Relaxed surfaces of Zr5Al3 (P63/mcm)

Miller indices refer to the conventional cell with roughly a = 8.2 Å, c = 5.7 Å. A slab's termination, or an adsorbate's site, needn't be the most stable one. Unless it was free, the lattice is the bulk crystal's, which may come from another functional.

A (21-31) slab (30 Al and 50 Zr atoms), relaxed in r2SCAN+rVV10 with the first 24 atoms held:
80
Lattice="9.9835 0 0 2.7388 13.5936 0 0 0 26.4979" pbc="T T F"
Zr 11.176 9.103 11.216
Zr 3.144 1.561 11.368
Zr 6.538 0.694 11.623
Al 8.122 5.317 11.68
Al 11.139 6.44 12.379
Zr 2.739 11.063 12.436
Zr 6.133 10.196 12.691
Zr 8.084 2.654 12.842
Al 0.964 2.217 13.078
Zr 3.04 4.459 13.171
Zr 3.762 7.797 13.223
Al 7.149 13.041 13.16
Al 5.22 2.635 13.338
Zr 8.607 7.88 13.275
Zr 9.329 11.217 13.327
Al 11.405 13.459 13.42
Zr 4.285 13.022 13.656
Zr 6.236 5.48 13.807
Zr 9.63 4.613 14.062
Al 11.214 9.236 14.119
Al 4.247 10.359 14.818
Zr 3.092 1.388 14.875
Zr 6.486 0.521 15.13
Zr 11.176 6.573 15.282
Zr 6.665 2.942 7.665
Al 7.869 12.672 7.653
Zr 10.001 2.528 8.02
Zr 4.731 8.142 8.049
Al 1.104 5.319 8.236
Al 7.619 8.249 8.365
Zr 2.371 0.099 8.519
Zr 7.777 0.098 8.462
Al 5.183 5.358 8.471
Al 1.906 8.399 8.516
Zr 9.645 10.395 8.528
Zr 8.031 5.236 8.673
Zr 3.003 3.271 8.778
Zr 6.08 10.561 9.019
Zr 2.874 11.231 8.983
Al 5.013 1.269 9.205
Al 8.102 2.62 10.019
Zr 9.667 7.087 9.961
Zr 3.087 6.255 10.258
Zr 7.756 12.217 10.473
Al 4.055 9.106 10.652
Al 10.708 11.988 10.682
Zr 9.981 0.602 10.754
Zr 5.549 3.868 10.815
Zr 10.634 3.95 10.805
Zr 6.177 7.229 10.797
Al 8.214 9.418 10.891
Al 4.884 12.315 10.93
Al 7.485 3.361 15.568
Al 4.155 6.258 15.607
Zr 9.632 1.481 15.744
Zr 6.192 8.448 15.701
Zr 11.719 11.726 15.693
Zr 6.82 11.808 15.683
Al 1.661 3.688 15.816
Al 8.314 6.571 15.846
Zr 4.613 3.459 16.025
Zr 9.282 9.421 16.24
Zr 2.702 8.59 16.537
Al 4.267 13.057 16.479
Al 4.617 0.813 17.293
Zr 9.495 4.445 17.515
Zr 6.289 5.116 17.479
Zr 9.366 12.406 17.719
Zr 4.338 10.441 17.825
Zr 1.853 1.984 18.036
Zr 7.259 1.984 17.979
Zr 2.724 5.281 17.97
Al 10.463 7.277 17.982
Al 7.186 10.318 18.027
Al 4.75 7.427 18.133
Al 11.265 10.357 18.262
Zr 7.638 7.534 18.449
Zr 12.352 13.148 18.478
Al 4.5 3.004 18.845
Zr 5.704 12.734 18.832

A (11-22) slab (30 Al and 50 Zr atoms), relaxed in r2SCAN+rVV10 with the first 22 atoms held:
80
Lattice="9.9835 0 0 0 14.3666 0 0 0 25.5552" pbc="T T F"
Zr 1.245 5.464 11.071
Al 6.147 7.183 11.131
Zr 1.245 8.903 11.071
Al 9.668 0 12.116
Zr 4.587 1.72 12.176
Zr 4.587 12.647 12.176
Al 9.048 4.358 12.531
Al 9.048 10.008 12.531
Zr 8.753 7.183 12.729
Zr 1.193 2.394 12.778
Zr 6.184 4.789 12.778
Zr 3.616 7.183 12.826
Zr 6.184 9.578 12.778
Zr 1.193 11.972 12.778
Al 3.321 4.358 13.024
Al 3.321 10.008 13.024
Al 2.701 0 13.439
Zr 7.782 1.72 13.379
Zr 7.782 12.647 13.379
Al 6.222 7.183 14.424
Zr 1.141 5.464 14.484
Zr 1.141 8.903 14.484
Al 6.451 0 7.525
Zr 1.54 1.74 7.921
Zr 1.54 12.626 7.921
Zr 8.039 2.287 7.982
Zr 8.039 12.079 7.982
Al 5.979 4.225 8.121
Zr 2.953 4.679 8.123
Zr 2.953 9.687 8.123
Al 5.979 10.142 8.121
Al 0.184 4.285 8.382
Zr 5.703 7.183 8.41
Al 0.184 10.082 8.382
Zr 0.33 7.183 8.522
Al 9.483 0 8.843
Zr 4.604 1.701 8.858
Zr 4.604 12.666 8.858
Al 2.999 7.183 9.595
Zr 8.004 5.431 9.927
Zr 8.004 8.935 9.927
Al 2.512 2.883 10.302
Al 2.512 11.484 10.302
Zr 6.937 0 10.425
Zr 2.203 0 10.465
Zr 9.596 2.378 10.457
Zr 4.554 4.913 10.465
Zr 4.554 9.453 10.465
Zr 9.596 11.988 10.457
Al 6.704 2.853 10.579
Al 6.704 11.513 10.579
Al 5.665 2.853 14.976
Al 5.665 11.513 14.976
Zr 0.182 0 15.09
Zr 5.432 0 15.13
Zr 2.773 2.378 15.099
Zr 7.815 4.913 15.09
Zr 7.815 9.453 15.09
Zr 2.773 11.988 15.099
Al 9.857 2.883 15.253
Al 9.857 11.484 15.253
Zr 4.365 5.431 15.628
Zr 4.365 8.935 15.628
Al 9.37 7.183 15.96
Al 2.886 0 16.712
Zr 7.765 1.701 16.697
Zr 7.765 12.666 16.697
Zr 2.055 7.183 17.033
Zr 6.666 7.183 17.145
Al 2.201 4.285 17.173
Al 2.201 10.082 17.173
Al 6.39 4.225 17.434
Zr 9.416 4.679 17.433
Zr 9.416 9.687 17.433
Al 6.39 10.142 17.434
Zr 0.845 1.74 17.634
Zr 4.33 2.287 17.573
Zr 4.33 12.079 17.573
Zr 0.845 12.626 17.634
Al 5.918 0 18.031

A (10-10) slab (12 Al and 20 Zr atoms), relaxed in r2SCAN+rVV10 with the first 12 atoms held:
32
Lattice="5.5562 0 0 0 8.2946 0 0 0 27.6469" pbc="T T F"
Al 1.389 2.516 11.858
Al 4.167 5.778 11.858
Zr 0 0 12.289
Zr 2.778 0 12.289
Zr 4.167 3.154 12.964
Zr 1.389 5.14 12.964
Al 4.167 0.885 14.683
Zr 1.389 2.162 14.683
Zr 4.167 6.133 14.683
Al 1.389 7.409 14.683
Zr 4.167 3.154 16.403
Zr 1.389 5.14 16.403
Al 1.389 3.312 7.417
Al 4.167 4.982 7.417
Zr 4.167 1.909 7.626
Zr 1.389 6.385 7.626
Zr 1.389 1.014 9.197
Zr 4.167 7.28 9.197
Zr 0 4.147 9.81
Zr 2.778 4.147 9.81
Al 4.167 1.633 10.344
Al 1.389 6.662 10.344
Zr 0 0 17.129
Zr 2.778 0 17.129
Al 1.389 2.562 17.459
Al 4.167 5.733 17.459
Al 4.167 1.635 19.125
Al 1.389 6.659 19.125
Zr 0 4.147 19.442
Zr 2.778 4.147 19.442
Zr 1.389 1.078 19.835
Zr 4.167 7.216 19.835

A (10-12) slab (24 Al and 40 Zr atoms), relaxed in r2SCAN+rVV10 with the first 28 atoms held:
64
Lattice="8.2946 0 0 0 15.4036 0 0 0 24.8112" pbc="T T F"
Zr 7.302 4.109 10.49
Zr 5.14 11.811 10.49
Zr 0 7.473 10.678
Zr 4.147 15.175 10.678
Zr 1.986 2.505 11.11
Al 5.033 2.505 11.11
Zr 2.162 10.207 11.11
Al 7.409 10.207 11.11
Zr 4.147 5.24 11.542
Zr 0 12.941 11.542
Zr 7.302 0.901 11.73
Zr 5.14 8.603 11.73
Al 2.516 7.572 12.129
Al 1.631 15.274 12.129
Al 6.664 6.142 12.682
Al 5.778 13.844 12.682
Zr 0.993 5.111 13.081
Zr 3.154 12.813 13.081
Zr 4.147 0.773 13.269
Zr 0 8.475 13.269
Al 3.262 3.507 13.701
Zr 6.309 3.507 13.701
Al 0.885 11.209 13.701
Zr 6.133 11.209 13.701
Zr 4.147 6.242 14.133
Zr 0 13.943 14.133
Zr 0.993 1.903 14.321
Zr 3.154 9.605 14.321
Al 6.631 4.203 7.652
Al 5.811 11.905 7.652
Zr 0.173 6.291 8.025
Zr 3.974 13.992 8.025
Zr 0.873 3.121 8.251
Zr 3.274 10.823 8.251
Al 3.202 1.426 8.452
Al 0.946 9.128 8.452
Zr 6.173 1.581 8.728
Zr 6.269 9.283 8.728
Zr 3.973 4.119 8.785
Zr 0.174 11.821 8.785
Al 5.814 6.445 9.367
Zr 3.11 7.478 9.352
Al 6.627 14.146 9.367
Zr 1.037 15.18 9.352
Al 1.629 5.137 10.154
Al 2.519 12.839 10.154
Al 6.666 0.875 14.658
Al 5.776 8.577 14.658
Al 1.667 7.27 15.444
Al 2.48 14.972 15.444
Zr 7.257 6.236 15.46
Zr 5.184 13.938 15.46
Zr 4.321 1.893 16.026
Zr 8.12 9.595 16.026
Zr 2.122 4.431 16.083
Zr 2.026 12.133 16.083
Al 5.093 4.586 16.359
Al 7.349 12.288 16.359
Zr 7.421 2.891 16.56
Zr 5.021 10.593 16.56
Zr 4.32 7.424 16.786
Zr 8.121 15.125 16.786
Al 1.663 1.81 17.159
Al 2.484 9.511 17.159

A (11-21) slab (24 Al and 40 Zr atoms), relaxed in r2SCAN+rVV10 with the first 22 atoms held:
64
Lattice="9.9835 0 0 -0.3534 9.9773 0 0 0 28.1727" pbc="T T F"
Zr 9.63 3.082 12.485
Zr 6.236 3.985 12.45
Zr 3.762 6.373 12.45
Zr 8.607 6.441 12.521
Zr 6.133 8.83 12.521
Zr 2.739 9.733 12.485
Zr 9.329 9.665 13.387
Al 7.502 1.497 13.671
Al 1.23 7.55 13.671
Al 1.775 1.839 14.026
Zr 4.638 1.358 14.147
Zr 1.193 4.684 14.147
Al 4.056 4.203 14.268
Al 8.313 4.545 14.623
Al 4.247 8.468 14.623
Zr 6.133 6.354 14.907
Zr 9.578 2.056 15.844
Zr 6.184 2.96 15.809
Zr 2.739 6.285 15.809
Zr 9.329 7.189 15.774
Zr 1.716 9.645 15.844
Zr 6.854 9.577 15.774
Zr 7.256 5.067 7.674
Zr 4.807 7.431 7.674
Al 7.603 7.877 7.849
Al 8.115 2.366 8.184
Al 2.077 8.194 8.184
Zr 0.005 0.005 8.549
Zr 9.72 6.354 8.99
Zr 6.006 9.938 8.99
Zr 3.205 0.865 9.239
Zr 0.751 3.234 9.239
Zr 5.467 3.25 9.291
Zr 3.054 5.579 9.291
Zr 6.146 6.368 10.168
Al 8.116 4.258 10.276
Al 3.968 8.262 10.276
Al 8.172 8.467 10.519
Zr 8.127 1.331 10.859
Zr 1.043 8.169 10.859
Al 1.055 1.093 11.019
Al 5.259 1.313 11.303
Al 1.126 5.302 11.303
Zr 3.079 3.19 11.589
Zr 2.743 2.842 16.697
Al 4.692 0.73 16.965
Al 0.563 4.715 16.965
Al 4.772 4.944 17.237
Zr 7.658 4.709 17.408
Zr 4.435 7.82 17.408
Al 7.283 7.545 17.727
Al 7.682 1.796 18.022
Al 1.523 7.74 18.022
Zr 9.302 9.637 18.092
Zr 2.813 0.431 18.984
Zr 0.331 2.826 18.984
Zr 5.036 2.849 19.049
Zr 2.669 5.133 19.049
Zr 9.499 6.037 19.261
Zr 5.697 9.706 19.261
Zr 5.777 5.985 19.754
Al 7.67 3.726 20.062
Al 3.452 7.797 20.062
Al 7.796 8.077 20.262

A (31-40) slab (36 Al and 60 Zr atoms), relaxed in r2SCAN+rVV10 with the first 38 atoms held:
96
Lattice="5.5562 0 0 0 29.9065 0 0 0 27.3274" pbc="T T F"
Zr 4.167 9.979 11.485
Zr 1.389 17.48 11.569
Zr 0 20.704 11.672
Zr 2.778 20.704 11.672
Al 1.389 11.218 11.791
Al 1.389 23.251 11.858
Al 4.167 0.905 12.149
Al 4.167 12.937 12.216
Zr 0 3.451 12.336
Zr 2.778 3.451 12.336
Zr 4.167 6.675 12.438
Zr 1.389 14.176 12.523
Al 4.167 26.417 12.642
Zr 1.389 8.602 12.915
Zr 4.167 23.604 13.084
Al 1.389 5.79 13.358
Zr 4.167 18.031 13.477
Zr 1.389 25.532 13.561
Zr 0 28.756 13.664
Zr 2.778 28.756 13.664
Al 1.389 19.27 13.783
Al 1.389 1.396 13.85
Al 4.167 8.956 14.142
Al 4.167 20.989 14.209
Zr 0 11.502 14.328
Zr 2.778 11.502 14.328
Zr 4.167 14.727 14.431
Zr 1.389 22.228 14.515
Al 4.167 4.562 14.634
Zr 1.389 16.654 14.908
Zr 4.167 1.75 15.077
Al 1.389 13.842 15.35
Zr 4.167 26.083 15.469
Zr 1.389 3.677 15.554
Zr 0 6.901 15.656
Zr 2.778 6.901 15.656
Al 1.389 9.448 15.843
Al 1.389 27.322 15.776
Zr 4.167 23.947 7.724
Al 1.389 25.186 7.723
Al 4.167 14.748 8.217
Al 4.167 26.813 8.179
Zr 2.87 17.275 8.427
Zr 5.465 17.275 8.427
Al 4.167 10.22 8.601
Zr 4.167 20.464 8.668
Zr 1.389 28.088 8.694
Zr 1.389 22.557 9.002
Al 1.389 19.659 9.277
Zr 4.167 7.598 9.501
Zr 4.167 1.798 9.587
Zr 1.389 9.371 9.665
Zr 2.811 12.594 9.661
Zr 5.524 12.594 9.661
Al 1.389 3.19 9.783
Al 1.389 15.202 9.846
Al 4.167 4.771 10.12
Al 4.167 22.796 10.217
Zr 0.012 25.361 10.286
Zr 2.766 25.361 10.286
Zr 4.167 28.543 10.448
Zr 1.389 6.111 10.576
Al 4.167 18.36 10.691
Zr 1.389 0.574 10.925
Zr 4.167 15.569 11.075
Al 1.389 27.665 11.392
Al 4.167 16.976 16.078
Al 4.167 29.011 16.203
Zr 2.783 19.543 16.38
Zr 5.551 19.543 16.38
Zr 4.167 22.791 16.432
Zr 1.389 0.257 16.472
Al 4.167 12.558 16.697
Zr 1.389 24.701 16.91
Zr 4.167 9.701 16.99
Al 1.389 21.933 17.269
Zr 4.167 4.227 17.418
Zr 1.389 11.745 17.35
Zr 2.794 14.95 17.61
Zr 5.541 14.95 17.61
Al 1.389 5.498 17.837
Al 1.389 17.465 17.915
Al 4.167 25.073 18.138
Al 4.167 7.132 18.23
Zr 4.167 0.965 18.318
Zr 1.389 8.308 18.319
Zr 0.042 27.66 18.339
Zr 2.736 27.66 18.339
Zr 1.389 2.675 18.41
Zr 4.167 17.845 18.745
Al 4.167 20.664 18.734
Zr 1.389 19.943 19.257
Al 1.389 0.108 19.4
Zr 0.101 23.018 19.554
Zr 2.677 23.018 19.554
Al 1.389 25.541 19.803

A (21-32) slab (36 Al and 60 Zr atoms), relaxed in r2SCAN+rVV10 with the first 36 atoms held:
96
Lattice="9.9835 0 0 3.7991 17.0774 0 0 0 27.0649" pbc="T T F"
Al 8.209 7.543 11.383
Zr 9.314 2.469 11.55
Zr 4.468 2.522 11.632
Al 9.373 14.526 11.798
Zr 10.389 9.262 12.014
Zr 6.943 4.865 12.097
Al 12.274 11.392 12.147
Zr 10.337 5.758 12.238
Zr 12.236 14.297 12.238
Al 5.117 14.792 12.212
Zr 1.9 0.481 12.885
Zr 3.799 9.02 12.885
Al 12.818 17.063 12.911
Al 1.862 3.386 12.976
Zr 7.193 9.913 13.026
Zr 3.747 5.515 13.109
Al 4.763 0.252 13.325
Zr 9.668 12.256 13.491
Zr 4.822 12.309 13.574
Al 5.927 7.235 13.74
Zr 6.943 1.972 13.956
Zr 7.297 14.652 14.038
Al 8.828 4.101 14.089
Zr 8.791 7.006 14.18
Al 1.671 7.501 14.154
Zr 10.69 15.544 14.18
Zr 10.337 1.729 14.827
Zr 12.236 10.268 14.827
Al 9.373 9.772 14.852
Al 12.199 13.172 14.918
Zr 3.747 2.622 14.968
Zr 4.101 15.302 15.05
Al 5.117 10.039 15.267
Zr 6.222 4.965 15.433
Zr 1.376 5.018 15.515
Al 6.281 17.021 15.681
Al 10.957 5.121 7.792
Zr 2.342 0.105 8.06
Zr 3.246 3.174 8.243
Zr 10.136 2.328 8.415
Zr 5.422 11.78 8.357
Al 8.149 12.393 8.404
Zr 3.341 6.797 8.517
Al 5.352 8.978 8.494
Zr 8.771 15.099 8.896
Zr 7.09 6.519 8.96
Al 4.843 0.956 9.087
Al 5.91 14.505 9.165
Zr 10.257 7.536 9.269
Zr 6.93 2.894 9.586
Al 11.475 14.778 9.56
Zr 2.751 9.799 9.687
Al 9.136 4.737 9.802
Zr 7.883 9.845 9.768
Al 4.93 4.87 10.016
Zr 3.837 16.65 10.144
Zr 10.324 12.134 10.25
Al 1.96 1.719 10.342
Zr 3.748 12.986 10.304
Zr 2.076 4.62 10.384
Zr 5.282 7.579 10.959
Al 5.299 10.589 10.955
Zr 7.215 16.321 10.959
Zr 6.782 0.077 11.1
Al 2.388 7.39 11.097
Zr 7.2 12.712 11.171
Zr 7.29 11.852 15.893
Al 8.303 0.097 15.968
Zr 3.909 7.41 15.965
Zr 7.274 8.244 16.106
Al 9.191 13.975 16.11
Zr 9.207 16.985 16.106
Zr 8.615 2.867 16.681
Al 8.731 5.768 16.723
Zr 10.741 11.578 16.761
Zr 4.165 12.43 16.815
Zr 10.652 7.915 16.921
Al 5.761 2.617 17.049
Al 1.554 2.75 17.263
Zr 6.606 14.719 17.297
Zr 11.738 14.766 17.378
Zr 3.76 4.593 17.479
Al 3.015 9.787 17.505
Zr 4.232 17.029 17.796
Al 8.579 10.059 17.9
Al 5.847 6.531 17.978
Zr 3.6 0.968 18.105
Zr 5.718 9.465 18.169
Zr 7.349 0.69 18.548
Zr 10.538 5.159 18.65
Al 9.138 15.587 18.571
Al 6.341 12.172 18.661
Zr 9.068 12.785 18.708
Zr 7.444 4.313 18.822
Zr 8.348 7.382 19.005
Al 9.717 2.366 19.273

A (11-21) slab (24 Al and 40 Zr atoms), relaxed in r2SCAN+rVV10 with the first 22 atoms held:
64
Lattice="9.9835 0 0 -0.3534 9.9773 0 0 0 28.2941" pbc="T T F"
Zr 9.578 2.056 12.521
Zr 6.184 2.96 12.485
Zr 2.739 6.285 12.485
Zr 9.329 7.189 12.45
Zr 1.716 9.645 12.521
Zr 6.854 9.577 12.45
Zr 2.791 2.891 13.387
Al 4.676 0.777 13.671
Al 0.611 4.7 13.671
Al 4.867 5.042 14.026
Zr 7.731 4.561 14.147
Zr 4.285 7.887 14.147
Al 7.149 7.406 14.268
Al 7.693 1.695 14.623
Al 1.421 7.748 14.623
Zr 9.225 9.557 14.907
Zr 2.791 0.415 15.774
Zr 0.316 2.804 15.774
Zr 5.162 2.872 15.844
Zr 2.687 5.26 15.844
Zr 9.277 6.163 15.809
Zr 5.831 9.489 15.809
Zr 0.378 8.258 7.691
Al 1.126 1.105 7.936
Al 5.524 1.483 8.244
Al 1.185 5.518 8.186
Zr 3.098 3.24 8.54
Zr 9.422 3.099 9.017
Zr 2.892 9.547 8.989
Zr 6.268 4.122 9.242
Zr 3.825 6.437 9.231
Zr 8.605 6.453 9.33
Zr 6.174 8.818 9.279
Zr 9.24 9.549 10.195
Al 7.386 1.511 10.296
Al 1.235 7.481 10.284
Al 1.623 1.698 10.537
Zr 4.459 1.404 10.881
Zr 1.256 4.546 10.869
Al 4.144 4.311 11.032
Al 8.362 4.494 11.304
Al 4.248 8.504 11.307
Zr 6.192 6.392 11.591
Zr 5.823 6.056 16.703
Al 7.767 3.945 16.987
Al 3.653 7.954 16.99
Al 7.871 8.138 17.262
Zr 7.909 1.067 17.413
Zr 0.776 7.903 17.425
Al 0.762 0.773 17.757
Al 4.983 0.96 17.999
Al 0.797 4.968 18.01
Zr 2.775 2.9 18.099
Zr 5.842 3.631 19.015
Zr 3.411 5.995 18.964
Zr 8.19 6.011 19.063
Zr 5.747 8.327 19.053
Zr 9.123 2.901 19.305
Zr 2.593 9.35 19.277
Zr 8.917 9.209 19.754
Al 6.845 0.989 20.05
Al 0.847 6.931 20.109
Al 1.259 1.366 20.358
Zr 1.654 4.19 20.603
